Relaxed structures: PtSeTe on WSeTe

In the stack, the two sheets are strained by up to about 3% to share a cell.

The stack (Pt3Se7Te7W4), relaxed in r2SCAN+rVV10:
21
Lattice="6.74 0 0 -3.37 5.837 0 0 0 24.0953" pbc="T T F"
Se 0.001 1.946 6.979
Se 3.37 1.946 6.98
Se -1.685 4.864 6.979
Se 1.684 4.865 6.979
W 3.368 0.001 8.613
W -1.685 2.918 8.612
W 1.687 2.92 8.612
W -3.37 5.836 8.611
Te 0.005 1.945 10.488
Te 3.371 1.947 10.498
Te -1.687 4.861 10.495
Te 1.681 4.868 10.492
Te 2.561 0.174 14.396
Te -0.821 2.118 14.402
Te 2.56 4.055 14.399
Pt 0.31 0.17 15.779
Pt 3.68 2.116 15.788
Pt 0.31 4.062 15.782
Se 4.804 0.168 17.068
Se 1.431 2.115 17.068
Se -1.936 4.062 17.068
